Relaxed crystal structures

RbCuFeF7 (Pc), relaxed in r2SCAN+U:
{"group": "Pc", "cell": {"a": 10.029, "b": 5.236, "c": 5.28, "beta": 89.43}, "sites": [["Rb", "2a", 0, 0.2694, 0.01], ["Fe", "2a", 0.3224, 0.2483, 0.5181], ["Cu", "2a", 0.6924, 0.2501, 0.5215], ["F", "2a", 0.5097, 0.3257, 0.5357], ["F", "2a", 0.1368, 0.1972, 0.5053], ["F", "2a", 0.2924, 0.4361, 0.8314], ["F", "2a", 0.35, 0.0629, 0.2066], ["F", "2a", 0.874, 0.2006, 0.5096], ["F", "2a", 0.7231, 0.4591, 0.8107], ["F", "2a", 0.668, 0.0417, 0.2312]]}

RbNiFeF7 (Pc), relaxed in r2SCAN+U:
{"group": "Pc", "cell": {"a": 9.869, "b": 5.276, "c": 5.251, "beta": 90.12}, "sites": [["Rb", "2a", 0, 0.2735, 0.01], ["Fe", "2a", 0.3257, 0.2478, 0.5259], ["Ni", "2a", 0.6938, 0.249, 0.5237], ["F", "2a", 0.516, 0.3396, 0.5512], ["F", "2a", 0.1376, 0.194, 0.5085], ["F", "2a", 0.2937, 0.4388, 0.8371], ["F", "2a", 0.3553, 0.0601, 0.2167], ["F", "2a", 0.8701, 0.1828, 0.4974], ["F", "2a", 0.7361, 0.4345, 0.8065], ["F", "2a", 0.6578, 0.0674, 0.2383]]}

RbCoFeF7 (Pc), relaxed in r2SCAN+U:
{"group": "Pc", "cell": {"a": 10.029, "b": 5.289, "c": 5.345, "beta": 89.97}, "sites": [["Rb", "2a", 0, 0.2698, 0.01], ["Fe", "2a", 0.3221, 0.2482, 0.5237], ["Co", "2a", 0.693, 0.2484, 0.5218], ["F", "2a", 0.5109, 0.3295, 0.5401], ["F", "2a", 0.1368, 0.198, 0.5097], ["F", "2a", 0.2935, 0.4436, 0.8289], ["F", "2a", 0.3499, 0.0542, 0.2213], ["F", "2a", 0.873, 0.1946, 0.5053], ["F", "2a", 0.727, 0.4469, 0.8233], ["F", "2a", 0.6642, 0.0523, 0.2205]]}

RbCuFeF6 (P1), relaxed in r2SCAN+U:
{"group": "P1", "cell": {"a": 7.022, "b": 7.269, "c": 7.276, "alpha": 93.34, "beta": 117.02, "gamma": 116.98}, "sites": [["Rb", "1a", 0, 0, 0], ["Rb", "1a", 0.4959, 0.2998, 0.6974], ["Cu", "1a", 0.1716, 0.6053, 0.3129], ["Cu", "1a", 0.6747, 0.6061, 0.3129], ["Fe", "1a", 0.1733, 0.605, 0.8118], ["Fe", "1a", 0.6739, 0.1035, 0.3133], ["F", "1a", 0.0521, 0.5264, 0.0066], ["F", "1a", 0.2944, 0.6829, 0.6192], ["F", "1a", 0.4118, 0.5253, 0.9518], ["F", "1a", 0.4184, 0.5336, 0.375], ["F", "1a", 0.4181, 0.911, 0.006], ["F", "1a", 0.4196, 0.9684, 0.3787], ["F", "1a", 0.5563, 0.3012, 0.2353], ["F", "1a", 0.7915, 0.91, 0.3915], ["F", "1a", 0.9166, 0.2441, 0.2381], ["F", "1a", 0.9169, 0.2975, 0.6191], ["F", "1a", 0.9197, 0.6715, 0.6747], ["F", "1a", 0.9196, 0.6736, 0.2374]]}

RbCuFeF7 (P21), relaxed in r2SCAN+U:
{"group": "P2_1", "cell": {"a": 5.239, "b": 5.281, "c": 10.037, "beta": 90.12}, "sites": [["Rb", "2a", 0.2688, 0.01, 0.0006], ["Fe", "2a", 0.2461, 0.5199, 0.3162], ["Cu", "2a", 0.2524, 0.5202, 0.686], ["F", "2a", 0.3246, 0.535, 0.5012], ["F", "2a", 0.2008, 0.5087, 0.1309], ["F", "2a", 0.2014, 0.5077, 0.8682], ["F", "2a", 0.4479, 0.8237, 0.2857], ["F", "2a", 0.0464, 0.2172, 0.3395], ["F", "2a", 0.4475, 0.8186, 0.7142], ["F", "2a", 0.0567, 0.2222, 0.6608]]}

RbCuF4 (I4/mcm), no spin, relaxed in r2SCAN+U:
{"group": "I4/mcm", "cell": {"a": 5.923, "c": 11.707}, "sites": [["Rb", "4a", 0, 0, 0.25], ["Cu", "4d", 0, 0.5, 0], ["F", "16l", 0.1486, 0.6486, 0.1051]]}
